Relaxed structures from a DFT study of an O vacancy in a stack of monoclinic ZrO2(010) between TiN(001) electrodes with 5.5 more O per nm²

They can include metastable forms and reference structures, such as a clean host or a free molecule. Learned potentials proposed many of the starting structures, and made any amorphous part.

A periodic cell (N60O123Ti60Zr56), relaxed in r2SCAN:
299
Lattice="10.6607 0 0 3.6445 10.1684 0 0.5174 -0.2549 30.6042" pbc="T T T"
Ti 5.837 7.74 0.012
N 4.834 1.347 0.149
N 11.235 2.284 0.124
N 11.951 6.432 0.142
Ti 9.868 6.683 0.066
N 6.119 9.871 0.114
N 8.932 0.453 0.211
N 7.211 3.063 0.168
N 3.049 3.934 0.195
N 5.408 5.655 0.186
N 7.841 7.268 0.23
N 3.673 8.178 0.193
N 10.226 8.974 0.235
N 9.561 4.725 0.261
Ti 11.321 2.19 2.14
N 0.359 0.121 2.232
Ti 8.974 0.54 2.204
N 6.88 0.956 2.201
Ti 4.789 1.385 2.19
N 2.728 1.801 2.189
N 9.256 2.626 2.227
Ti 7.204 3.053 2.22
N 5.113 3.506 2.167
Ti 3.027 3.867 2.222
N 11.649 4.323 2.169
N 7.494 5.178 2.221
N 3.362 6.063 2.18
Ti 11.966 6.451 2.249
N 9.899 6.855 2.217
N 5.756 7.756 2.187
Ti 3.684 8.232 2.214
N 12.278 8.574 2.202
N 8.146 9.423 2.163
Ti 6.054 9.922 2.188
Ti 9.579 4.691 2.255
Ti 5.416 5.621 2.255
Ti 7.832 7.287 2.272
Ti 10.223 9.024 2.267
N 8.945 0.536 4.347
N 4.8 1.382 4.303
Ti 2.727 1.806 4.323
N 11.334 2.225 4.32
N 7.188 3.077 4.312
Ti 5.107 3.499 4.321
N 3.05 3.925 4.324
Ti 11.665 4.322 4.299
N 9.578 4.758 4.341
Ti 7.496 5.19 4.332
N 5.431 5.631 4.331
Ti 3.363 6.049 4.294
N 11.962 6.455 4.332
Ti 9.891 6.871 4.349
N 7.816 7.315 4.347
Ti 5.742 7.759 4.31
N 3.68 8.175 4.345
N 10.202 9.004 4.337
Ti 8.129 9.443 4.283
N 6.063 9.866 4.31
Ti 0.348 0.134 4.381
Ti 6.882 0.957 4.354
Ti 9.269 2.634 4.406
Ti 12.279 8.595 4.363
Ti 4.774 1.355 6.401
N 2.746 1.813 6.45
Ti 7.183 3.109 6.399
N 5.122 3.512 6.44
Ti 9.6 4.76 6.432
Ti 5.415 5.669 6.415
Ti 12.002 6.436 6.429
Ti 7.771 7.348 6.423
Ti 10.158 9.014 6.421
Ti 6.063 9.856 6.44
N 0.338 0.132 6.515
Ti 8.948 0.535 6.459
N 6.871 0.961 6.467
Ti 11.384 2.268 6.487
N 9.265 2.655 6.521
Ti 3.041 3.95 6.451
N 11.659 4.354 6.467
N 7.507 5.205 6.454
N 3.369 6.057 6.487
N 9.881 6.884 6.475
N 5.733 7.755 6.478
Ti 3.697 8.14 6.458
N 12.27 8.6 6.509
N 8.12 9.435 6.469
N 4.829 1.426 8.39
N 3.107 3.918 8.446
N 5.467 5.616 8.426
N 11.94 6.521 8.42
N 5.999 9.855 8.418
N 11.417 2.253 8.477
Ti 9.174 2.74 8.548
N 7.176 3.105 8.469
N 9.578 4.741 8.484
Ti 9.886 6.833 8.55
N 7.805 7.337 8.502
N 10.164 9.009 8.459
N 8.923 0.563 8.64
Ti 6.821 0.945 8.599
Ti 5.179 3.523 8.552
N 3.658 8.152 8.588
Ti 12.25 8.569 8.647
Ti 0.369 0.208 8.679
Ti 7.449 5.255 8.75
Ti 5.726 7.797 8.822
Ti 3.348 6.038 8.926
Ti 8.143 9.402 8.941
Ti 2.87 1.75 8.982
Ti 11.723 4.336 9.039
O 3.63 0.492 10.269
O 2.138 5.301 10.344
O 6.773 0.923 10.506
O 5.134 3.418 10.523
O 10.072 6.354 10.481
O 10.884 0.627 10.568
O 7.512 5.144 10.564
O 4.395 6.079 10.61
O 6.013 8.201 10.59
O 11.986 8.756 10.633
O 2.534 2.62 10.704
O 10.857 3.761 10.69
O 8.799 8.76 10.713
O 8.595 2.604 10.909
Zr 8.867 0.555 11.174
Zr 3.54 4.396 11.529
Zr 9.199 4.663 11.533
Zr 10.376 7.873 11.701
Zr 6.401 2.487 11.825
Zr 11.576 2.207 11.927
Zr 7.659 9.852 12.002
Zr 5.199 7.191 12.142
O 4.889 1.313 12.786
O 10.061 1.082 12.868
O 3.521 6.076 12.924
O 9.39 6.282 12.922
O 7.541 0.907 13.038
O 2.221 0.901 13.081
O 2.252 3.56 13.13
O 7.649 3.604 13.118
O 4.962 3.714 13.126
O 10.32 3.599 13.192
O 6.7 8.52 13.194
O 4.134 8.57 13.23
O 9.258 8.909 13.21
O 6.434 6.097 13.331
O 11.771 8.087 13.287
Zr 8.904 2.205 14.13
Zr 3.627 2.261 14.133
Zr 8.078 7.244 14.178
Zr 13.402 7.366 14.247
Zr 6.242 4.492 14.614
Zr 10.757 9.548 14.606
Zr 5.387 9.586 14.609
Zr 11.546 4.331 14.723
O 3.485 0.52 15.265
O 8.761 0.511 15.328
O 2.456 5.597 15.32
O 7.904 5.602 15.39
O 2.138 3.07 15.74
O 4.794 3.144 15.666
O 7.47 3.097 15.726
O 10.14 3.087 15.713
O 3.946 8.247 15.741
O 9.302 8.183 15.679
O 6.605 8.238 15.753
O 11.966 8.249 15.825
O 6.12 0.531 15.991
O 0.792 0.56 16.017
O 5.219 5.649 16.006
O 10.574 5.604 15.99
Zr 8.891 4.509 16.802
Zr 3.563 4.555 16.779
Zr 8.059 9.601 16.757
Zr 13.373 9.623 16.82
Zr 6.19 2.226 17.218
Zr 5.35 7.339 17.239
Zr 10.675 7.315 17.238
Zr 11.526 2.21 17.28
O 4.458 1.161 17.897
O 8.959 6.232 17.935
O 3.609 6.256 17.918
O 9.803 1.166 17.957
O 2.301 3.631 18.265
O 4.963 3.64 18.315
O 7.623 3.628 18.28
O 10.298 3.635 18.345
O 6.796 8.719 18.277
O 9.458 8.715 18.323
O 12.121 8.726 18.316
O 4.127 8.725 18.355
O 1.812 1.15 18.697
O 7.124 1.161 18.677
O 6.281 6.244 18.679
O 11.621 6.239 18.679
Zr 3.537 2.248 19.391
Zr 8.847 2.258 19.419
Zr 8.014 7.331 19.396
Zr 13.345 7.339 19.414
Zr 6.235 4.532 19.84
Zr 11.569 4.533 19.847
Zr 10.719 9.611 19.844
Zr 5.396 9.602 19.863
O 3.487 0.522 20.528
O 8.793 0.536 20.545
O 2.644 5.605 20.531
O 7.971 5.601 20.525
O 2.141 3.141 20.941
O 4.803 3.143 20.867
O 10.123 3.15 20.881
O 3.955 8.225 20.891
O 6.622 8.214 20.947
O 9.286 8.227 20.872
O 11.953 8.222 20.949
O 7.467 3.15 20.968
O 0.794 0.539 21.282
O 6.149 0.526 21.303
O 5.313 5.607 21.307
O 10.633 5.615 21.302
Zr 3.584 4.532 22.015
Zr 8.908 4.54 22.03
Zr 8.056 9.616 22.011
Zr 13.391 9.632 22.012
Zr 11.518 2.282 22.445
Zr 10.675 7.344 22.443
Zr 6.195 2.265 22.452
Zr 5.35 7.331 22.466
O 4.49 1.166 23.145
O 8.938 6.275 23.145
O 9.807 1.178 23.192
O 3.62 6.254 23.154
O 2.309 3.671 23.495
O 7.658 3.662 23.546
O 10.316 3.673 23.541
O 4.097 8.721 23.533
O 6.769 8.721 23.481
O 9.437 8.73 23.539
O 12.098 8.748 23.474
O 4.985 3.647 23.554
O 1.832 1.181 23.812
O 7.16 1.218 23.889
O 6.27 6.246 23.932
O 11.636 6.265 23.883
Zr 3.524 2.258 24.598
Zr 7.973 7.328 24.62
Zr 13.313 7.33 24.603
Zr 8.894 2.292 24.66
Zr 5.314 9.686 25.031
Zr 10.678 9.673 24.99
Zr 6.274 4.52 25.119
Zr 11.604 4.583 25.095
O 3.344 0.565 25.744
O 7.926 5.675 25.827
O 8.641 0.661 25.882
O 2.624 5.649 25.879
O 2.194 3.135 26.141
O 4.829 3.099 26.083
O 10.212 3.248 26.062
O 9.201 8.245 26.098
O 3.85 8.267 26.059
O 11.898 8.345 26.089
O 6.498 8.292 26.171
O 11.253 0.65 26.308
O 7.522 3.2 26.313
O 5.883 0.495 26.351
O 10.577 5.807 26.413
O 5.21 5.576 26.477
Zr 7.89 9.598 27.235
Zr 3.618 4.395 27.3
Zr 9.08 4.656 27.285
Zr 13.324 9.652 27.25
Zr 5.127 7.315 27.539
Zr 6.199 2.081 27.568
Zr 11.562 2.24 27.647
Zr 10.599 7.627 27.604
O 4.424 1.104 28.374
O 4.221 8.926 28.46
O 10.03 3.312 28.592
O 2.053 3.79 28.628
O 12.263 8.388 28.647
O 2.076 0.82 28.678
O 7.442 0.969 28.703
O 10.202 0.97 28.69
O 5.266 3.502 28.699
O 3.898 5.991 28.669
O 9.175 8.784 28.672
O 7.766 4.853 28.768
O 10.146 6.154 28.823
O 6.596 7.668 28.782
Ti 0.753 -0.106 29.966
Ti 3.359 1.243 30.059
Ti 9.792 2.411 30.262
Ti 7.386 0.79 30.502
Ti 12.293 4.04 30.534
Ti 7.951 4.916 30.533
Ti 5.513 3.361 30.584
Ti 3.887 5.92 30.587
Ti 12.675 8.322 30.566
Ti 8.811 9.044 30.601

A periodic cell (N60O124Ti60Zr56), relaxed in r2SCAN:
300
Lattice="10.6607 0 0 3.6445 10.1684 0 0.5174 -0.2549 30.6042" pbc="T T T"
Ti 5.822 7.695 0.003
N 4.831 1.306 0.145
N 11.225 2.254 0.119
N 11.947 6.395 0.133
Ti 9.862 6.654 0.052
N 6.109 9.843 0.102
N 8.924 0.414 0.196
N 7.206 3.028 0.163
N 3.043 3.878 0.187
N 9.557 4.69 0.25
N 5.399 5.617 0.187
N 7.833 7.232 0.226
N 3.668 8.133 0.189
N 10.215 8.934 0.221
Ti 11.309 2.149 2.137
N 0.352 0.076 2.221
Ti 8.962 0.496 2.189
N 6.872 0.913 2.194
Ti 4.786 1.34 2.179
N 2.722 1.755 2.193
N 9.249 2.583 2.224
Ti 7.202 3.005 2.217
N 5.107 3.46 2.167
Ti 3.021 3.825 2.214
N 11.642 4.28 2.166
N 7.488 5.135 2.222
N 3.355 6.014 2.177
Ti 11.962 6.405 2.24
N 9.891 6.811 2.209
N 5.749 7.714 2.19
Ti 3.674 8.182 2.209
N 12.268 8.53 2.189
N 8.135 9.38 2.159
Ti 6.046 9.879 2.165
Ti 9.575 4.652 2.25
Ti 5.406 5.574 2.253
Ti 7.824 7.247 2.267
Ti 10.216 8.978 2.257
N 8.937 0.482 4.339
Ti 6.868 0.904 4.341
N 4.794 1.33 4.311
Ti 2.724 1.742 4.323
N 11.33 2.17 4.318
N 7.18 3.026 4.315
Ti 5.103 3.45 4.321
N 3.045 3.87 4.321
Ti 11.658 4.265 4.298
N 9.573 4.705 4.34
Ti 7.491 5.14 4.335
N 5.426 5.58 4.332
Ti 3.358 6.002 4.294
N 11.955 6.405 4.326
Ti 9.886 6.821 4.337
Ti 5.737 7.712 4.308
N 3.672 8.125 4.341
Ti 12.269 8.548 4.345
N 10.194 8.951 4.338
Ti 8.123 9.387 4.28
N 6.054 9.815 4.316
Ti 0.345 0.077 4.361
Ti 9.26 2.58 4.4
N 7.812 7.262 4.351
Ti 4.771 1.286 6.434
N 2.739 1.749 6.44
Ti 7.175 3.032 6.402
N 5.119 3.457 6.436
Ti 9.6 4.71 6.428
Ti 5.412 5.615 6.421
Ti 11.986 6.386 6.43
Ti 7.793 7.296 6.437
Ti 10.15 8.96 6.429
N 8.11 9.378 6.432
N 0.323 0.07 6.491
Ti 8.929 0.467 6.454
N 6.861 0.902 6.473
Ti 11.372 2.184 6.483
N 9.258 2.592 6.528
Ti 3.033 3.89 6.457
N 11.652 4.288 6.455
N 7.506 5.142 6.453
N 3.362 6.003 6.474
N 9.882 6.82 6.475
N 5.732 7.703 6.485
Ti 3.679 8.101 6.451
N 12.258 8.542 6.484
Ti 6.062 9.799 6.492
N 4.836 1.407 8.405
N 3.103 3.863 8.426
N 5.46 5.562 8.417
N 11.948 6.459 8.414
N 5.933 9.823 8.438
N 11.385 2.154 8.48
N 7.174 3.027 8.49
N 9.58 4.675 8.483
N 7.841 7.247 8.515
N 10.152 8.943 8.475
N 8.903 0.492 8.574
Ti 9.192 2.65 8.564
Ti 5.17 3.467 8.58
N 3.649 8.1 8.575
Ti 6.837 0.913 8.697
Ti 9.941 6.685 8.658
Ti 12.235 8.527 8.704
Ti 0.3 0.159 8.787
Ti 7.451 5.165 8.751
Ti 5.675 7.719 8.816
Ti 3.325 5.981 8.923
Ti 2.898 1.61 9.026
Ti 11.751 4.181 9.078
Ti 8.253 9.14 9.115
O 3.698 0.376 10.289
O 2.141 5.208 10.342
O 5.1 3.396 10.524
O 10.139 6.267 10.507
O 6.109 8.13 10.518
O 10.756 0.521 10.64
O 6.777 0.837 10.584
O 2.475 2.529 10.631
O 10.797 3.642 10.638
O 7.465 5.023 10.552
O 4.36 6.135 10.568
O 11.992 8.612 10.568
O 8.904 8.612 10.78
O 8.561 2.498 11.045
Zr 8.795 0.339 11.511
Zr 3.572 4.428 11.565
Zr 9.165 4.594 11.557
Zr 6.466 2.546 11.856
Zr 11.552 2.178 11.973
Zr 10.597 7.599 11.989
Zr 7.846 9.845 12.032
Zr 5.253 7.226 12.134
O 4.935 1.33 12.834
O 9.107 6.269 12.833
O 3.67 6.083 12.92
O 10.088 1.092 13.014
O 12.062 8.883 13.048
O 2.233 0.944 13.076
O 2.289 3.572 13.056
O 5.011 3.729 13.118
O 7.686 3.735 13.137
O 4.172 8.596 13.147
O 7.488 1.125 13.164
O 10.348 3.628 13.154
O 6.754 8.595 13.167
O 9.407 8.831 13.244
O 11.651 6.335 13.305
O 6.399 6.176 13.4
Zr 3.614 2.31 14.149
Zr 13.317 7.418 14.082
Zr 8.939 2.344 14.197
Zr 8.055 7.296 14.221
Zr 6.243 4.551 14.635
Zr 11.586 4.646 14.589
Zr 5.362 9.635 14.572
Zr 10.757 9.712 14.638
O 3.459 0.581 15.274
O 8.736 0.658 15.414
O 2.552 5.726 15.358
O 7.906 5.67 15.423
O 2.154 3.207 15.676
O 4.803 3.204 15.667
O 7.483 3.177 15.742
O 10.162 3.245 15.692
O 3.916 8.309 15.671
O 6.577 8.303 15.736
O 9.269 8.287 15.719
O 11.925 8.32 15.697
O 0.792 0.639 15.971
O 6.082 0.643 16
O 5.257 5.689 16.047
O 10.585 5.718 16.017
Zr 3.556 4.619 16.75
Zr 8.917 4.588 16.814
Zr 8.034 9.68 16.762
Zr 13.389 9.687 16.766
Zr 6.193 2.312 17.228
Zr 11.544 2.321 17.197
Zr 5.332 7.399 17.215
Zr 10.671 7.41 17.215
O 4.47 1.231 17.915
O 9.838 1.238 17.932
O 3.615 6.321 17.924
O 8.975 6.313 17.95
O 2.303 3.703 18.247
O 4.971 3.704 18.328
O 7.64 3.699 18.29
O 10.313 3.705 18.333
O 4.12 8.798 18.329
O 6.785 8.784 18.268
O 9.447 8.799 18.336
O 12.117 8.788 18.251
O 1.819 1.227 18.65
O 7.142 1.226 18.666
O 6.283 6.316 18.678
O 11.618 6.32 18.677
Zr 3.53 2.315 19.371
Zr 8.874 2.303 19.382
Zr 8.009 7.397 19.384
Zr 13.343 7.402 19.379
Zr 6.242 4.596 19.826
Zr 11.572 4.603 19.82
Zr 5.391 9.683 19.822
Zr 10.716 9.677 19.825
O 3.474 0.59 20.522
O 8.799 0.589 20.528
O 2.644 5.671 20.521
O 7.968 5.67 20.53
O 2.137 3.206 20.93
O 4.803 3.199 20.869
O 10.125 3.206 20.867
O 3.953 8.284 20.872
O 6.612 8.287 20.939
O 9.28 8.281 20.876
O 11.945 8.285 20.928
O 7.47 3.208 20.965
O 0.785 0.601 21.26
O 6.14 0.583 21.285
O 5.309 5.664 21.301
O 10.629 5.667 21.292
Zr 3.579 4.587 21.989
Zr 8.905 4.585 22.005
Zr 8.046 9.67 21.989
Zr 13.389 9.678 21.983
Zr 6.194 2.32 22.429
Zr 11.515 2.334 22.418
Zr 5.348 7.387 22.44
Zr 10.668 7.395 22.418
O 4.49 1.212 23.137
O 3.62 6.302 23.145
O 8.941 6.314 23.143
O 9.807 1.22 23.179
O 2.307 3.717 23.484
O 4.983 3.694 23.549
O 7.658 3.705 23.541
O 10.313 3.714 23.53
O 4.094 8.769 23.518
O 6.768 8.764 23.48
O 9.433 8.776 23.528
O 12.097 8.789 23.461
O 1.825 1.225 23.799
O 7.16 1.258 23.875
O 6.267 6.292 23.925
O 11.629 6.307 23.873
Zr 3.522 2.3 24.57
Zr 8.893 2.323 24.632
Zr 7.975 7.36 24.598
Zr 13.308 7.366 24.578
Zr 5.314 9.721 25.007
Zr 10.68 9.707 24.965
Zr 6.274 4.558 25.094
Zr 11.599 4.616 25.07
O 3.335 0.609 25.729
O 7.918 5.715 25.83
O 8.64 0.695 25.876
O 2.617 5.678 25.87
O 10.211 3.275 26.049
O 3.843 8.296 26.043
O 4.827 3.125 26.076
O 2.184 3.165 26.13
O 9.203 8.282 26.082
O 11.888 8.377 26.084
O 6.492 8.337 26.183
O 5.88 0.536 26.331
O 11.244 0.667 26.302
O 7.522 3.235 26.303
O 10.568 5.834 26.402
O 5.196 5.596 26.463
Zr 7.899 9.651 27.194
Zr 13.313 9.667 27.23
Zr 3.603 4.415 27.271
Zr 9.072 4.669 27.265
Zr 6.212 2.115 27.547
Zr 5.12 7.33 27.513
Zr 11.555 2.252 27.622
Zr 10.585 7.636 27.584
O 4.425 1.13 28.37
O 4.205 8.922 28.459
O 10.024 3.307 28.573
O 2.05 3.785 28.625
O 12.256 8.38 28.634
O 2.075 0.814 28.666
O 7.43 0.962 28.688
O 10.203 0.973 28.689
O 5.277 3.508 28.701
O 3.888 5.989 28.659
O 9.139 8.781 28.663
O 7.768 4.82 28.769
O 10.134 6.158 28.812
O 6.569 7.594 28.793
Ti 0.754 -0.118 29.952
Ti 3.357 1.232 30.039
Ti 9.786 2.39 30.236
Ti 7.375 0.759 30.483
Ti 12.284 4.004 30.519
Ti 7.95 4.881 30.528
Ti 12.669 8.292 30.541
Ti 5.509 3.332 30.572
Ti 3.877 5.89 30.562
Ti 8.798 9.005 30.575

A periodic cell (N60O123Ti60Zr56), relaxed in HSE06:
299
Lattice="10.6607 0 0 3.6445 10.1684 0 0.5174 -0.2549 30.6042" pbc="T T T"
Ti 4.98 3.682 0.012
Ti 3.364 6.2 0.018
Ti 5.817 7.739 0.048
Ti 8.309 9.248 0.003
Ti 9.873 6.686 0.09
N 6.162 9.872 0.113
N 8.923 0.459 0.218
N 4.85 1.352 0.169
N 11.159 2.354 0.159
N 7.2 3.09 0.197
N 3.042 3.983 0.219
N 5.394 5.674 0.205
N 11.948 6.449 0.166
N 7.848 7.282 0.25
N 3.663 8.204 0.215
N 10.226 8.981 0.249
N 9.543 4.744 0.281
Ti 11.291 2.207 2.146
N 0.358 0.14 2.243
Ti 8.96 0.57 2.208
N 6.876 0.979 2.208
Ti 4.797 1.38 2.21
N 2.722 1.819 2.19
N 9.24 2.654 2.244
N 5.098 3.536 2.171
N 11.646 4.348 2.175
N 7.481 5.206 2.233
N 3.356 6.097 2.186
N 9.9 6.871 2.23
N 5.746 7.778 2.193
Ti 3.68 8.293 2.22
N 12.28 8.591 2.206
N 8.145 9.436 2.161
Ti 6.07 9.961 2.221
Ti 7.206 3.061 2.25
Ti 3 3.849 2.254
Ti 9.584 4.702 2.297
Ti 5.398 5.65 2.298
Ti 11.965 6.476 2.282
Ti 7.845 7.322 2.309
Ti 10.214 9.057 2.295
N 8.939 0.561 4.333
N 4.796 1.404 4.306
Ti 2.721 1.827 4.322
N 11.333 2.244 4.317
N 7.179 3.1 4.309
Ti 5.106 3.527 4.322
N 3.049 3.948 4.327
Ti 11.666 4.334 4.301
N 9.574 4.78 4.34
Ti 7.486 5.211 4.329
N 5.428 5.653 4.342
Ti 3.361 6.071 4.285
N 11.956 6.471 4.338
Ti 5.736 7.77 4.308
N 3.677 8.198 4.345
N 10.202 9.022 4.34
Ti 8.135 9.465 4.285
N 6.06 9.886 4.309
Ti 0.328 0.161 4.388
Ti 6.896 0.976 4.37
Ti 9.254 2.652 4.423
Ti 9.89 6.89 4.356
N 7.813 7.337 4.356
Ti 12.278 8.627 4.371
Ti 8.951 0.538 6.428
Ti 4.753 1.365 6.388
N 2.746 1.832 6.442
Ti 7.168 3.151 6.374
N 5.122 3.531 6.443
Ti 3.035 3.976 6.435
Ti 9.621 4.798 6.402
Ti 5.398 5.707 6.395
Ti 12.019 6.45 6.414
Ti 7.757 7.378 6.405
Ti 10.131 9.016 6.402
Ti 6.064 9.87 6.423
N 0.331 0.161 6.509
N 6.865 0.984 6.468
Ti 11.407 2.303 6.466
N 9.258 2.675 6.511
N 11.66 4.373 6.472
N 7.504 5.221 6.452
N 3.37 6.081 6.482
N 9.882 6.902 6.477
N 5.725 7.782 6.487
Ti 3.708 8.14 6.454
N 12.267 8.624 6.516
N 8.116 9.456 6.475
N 4.821 1.448 8.377
N 7.173 3.132 8.449
N 3.106 3.942 8.428
N 5.454 5.644 8.424
N 11.942 6.535 8.41
N 10.163 9.022 8.445
N 5.987 9.893 8.409
N 11.416 2.267 8.45
Ti 9.16 2.773 8.48
Ti 5.186 3.555 8.534
N 9.585 4.758 8.464
Ti 9.896 6.819 8.534
N 7.807 7.364 8.49
N 8.923 0.59 8.619
Ti 6.832 0.983 8.57
N 3.654 8.163 8.566
Ti 12.242 8.584 8.623
Ti 0.35 0.264 8.651
Ti 7.443 5.273 8.727
Ti 5.718 7.824 8.8
Ti 3.36 6.034 8.926
Ti 8.185 9.38 8.934
Ti 2.911 1.716 8.983
Ti 11.739 4.331 9.025
O 3.659 0.465 10.258
O 2.146 5.275 10.32
O 10.865 0.663 10.538
O 6.78 0.961 10.475
O 5.137 3.429 10.519
O 7.543 5.162 10.528
O 10.089 6.367 10.472
O 4.371 6.067 10.622
O 5.977 8.174 10.567
O 11.969 8.789 10.617
O 2.538 2.601 10.691
O 10.856 3.758 10.672
O 8.817 8.762 10.713
O 8.569 2.63 10.943
Zr 8.857 0.592 11.143
Zr 3.542 4.388 11.527
Zr 9.207 4.672 11.509
Zr 10.387 7.876 11.697
Zr 6.396 2.489 11.821
Zr 11.579 2.214 11.911
Zr 7.678 9.85 11.999
Zr 5.194 7.185 12.141
O 10.052 1.106 12.835
O 4.882 1.313 12.78
O 3.52 6.078 12.925
O 9.363 6.291 12.894
O 7.542 0.903 13.029
O 2.218 0.9 13.094
O 2.251 3.546 13.127
O 7.625 3.589 13.138
O 4.953 3.706 13.127
O 10.321 3.61 13.19
O 6.711 8.52 13.181
O 9.269 8.903 13.206
O 6.421 6.101 13.344
O 11.773 8.067 13.295
O 4.151 8.547 13.252
Zr 8.9 2.197 14.11
Zr 3.624 2.252 14.13
Zr 8.077 7.235 14.17
Zr 13.408 7.354 14.252
Zr 6.24 4.488 14.615
Zr 10.761 9.54 14.606
Zr 5.399 9.581 14.614
Zr 11.545 4.315 14.73
O 3.488 0.514 15.269
O 8.763 0.504 15.313
O 2.451 5.586 15.321
O 7.904 5.596 15.384
O 2.132 3.067 15.745
O 4.788 3.146 15.665
O 7.462 3.106 15.74
O 10.135 3.083 15.709
O 9.3 8.182 15.675
O 3.94 8.243 15.75
O 6.6 8.243 15.758
O 11.96 8.253 15.829
O 0.79 0.547 16.019
O 6.123 0.52 15.994
O 5.215 5.64 16.016
O 10.57 5.589 15.994
Zr 8.891 4.505 16.797
Zr 3.568 4.552 16.78
Zr 8.067 9.598 16.755
Zr 13.375 9.62 16.815
Zr 6.193 2.216 17.22
Zr 5.35 7.33 17.243
Zr 10.675 7.302 17.239
Zr 11.526 2.195 17.281
O 4.474 1.149 17.906
O 3.622 6.244 17.929
O 8.969 6.221 17.94
O 9.814 1.154 17.961
O 2.311 3.614 18.267
O 4.973 3.621 18.318
O 7.634 3.614 18.286
O 10.307 3.615 18.345
O 6.807 8.701 18.279
O 9.469 8.695 18.323
O 12.131 8.71 18.317
O 4.136 8.707 18.36
O 1.826 1.142 18.692
O 7.139 1.153 18.672
O 6.294 6.236 18.679
O 11.634 6.231 18.674
Zr 3.539 2.237 19.389
Zr 8.848 2.247 19.416
Zr 8.016 7.32 19.395
Zr 13.346 7.331 19.412
Zr 6.24 4.531 19.843
Zr 11.573 4.53 19.845
Zr 10.725 9.61 19.843
Zr 5.402 9.601 19.864
O 3.478 0.521 20.537
O 2.63 5.605 20.542
O 7.96 5.6 20.537
O 8.786 0.532 20.552
O 2.136 3.147 20.941
O 4.797 3.151 20.869
O 10.119 3.154 20.88
O 3.952 8.23 20.893
O 9.284 8.232 20.87
O 11.95 8.227 20.949
O 7.463 3.153 20.971
O 6.619 8.222 20.951
O 0.79 0.536 21.277
O 6.138 0.526 21.292
O 5.302 5.607 21.302
O 10.624 5.61 21.294
Zr 3.586 4.533 22.012
Zr 8.912 4.533 22.026
Zr 8.065 9.618 22.01
Zr 13.402 9.632 22.009
Zr 11.522 2.273 22.446
Zr 10.681 7.332 22.438
Zr 6.193 2.255 22.455
Zr 5.354 7.324 22.468
O 8.957 6.262 23.148
O 4.5 1.163 23.151
O 9.822 1.174 23.191
O 3.636 6.247 23.161
O 7.664 3.649 23.549
O 2.316 3.659 23.494
O 10.323 3.658 23.54
O 4.116 8.712 23.536
O 6.79 8.7 23.486
O 9.459 8.718 23.528
O 12.118 8.73 23.473
O 4.991 3.632 23.561
O 1.841 1.177 23.814
O 7.177 1.204 23.875
O 6.286 6.24 23.929
O 11.645 6.261 23.887
Zr 3.521 2.259 24.598
Zr 8.895 2.283 24.649
Zr 7.988 7.307 24.608
Zr 13.324 7.32 24.604
Zr 5.336 9.684 25.038
Zr 10.708 9.662 24.978
Zr 6.27 4.526 25.126
Zr 11.596 4.585 25.102
O 3.355 0.567 25.738
O 7.92 5.67 25.828
O 8.662 0.649 25.863
O 2.611 5.649 25.882
O 4.807 3.113 26.096
O 10.192 3.248 26.061
O 9.24 8.234 26.074
O 3.869 8.262 26.057
O 11.917 8.344 26.093
O 2.18 3.146 26.15
O 6.524 8.3 26.196
O 5.913 0.496 26.34
O 11.283 0.64 26.32
O 7.5 3.204 26.326
O 10.567 5.786 26.435
O 5.204 5.578 26.483
Zr 7.96 9.582 27.178
Zr 13.35 9.644 27.232
Zr 3.604 4.415 27.315
Zr 9.065 4.642 27.29
Zr 6.164 2.092 27.572
Zr 5.131 7.309 27.559
Zr 10.623 7.618 27.618
Zr 11.56 2.247 27.656
O 4.425 1.038 28.379
O 4.235 8.942 28.463
O 10.041 3.325 28.602
O 2.051 3.805 28.642
O 7.402 1.034 28.736
O 10.189 0.961 28.667
O 5.236 3.482 28.723
O 3.903 5.998 28.682
O 12.267 8.415 28.654
O 9.174 8.746 28.659
O 2.039 0.9 28.753
O 7.808 4.862 28.806
O 6.557 7.611 28.832
O 10.198 6.177 28.858
Ti 0.694 -0.055 29.922
Ti 3.429 1.173 30.066
Ti 9.789 2.537 30.306
Ti 7.373 0.855 30.517
Ti 12.324 4.062 30.545
Ti 7.932 4.955 30.573
Ti 12.655 8.343 30.586
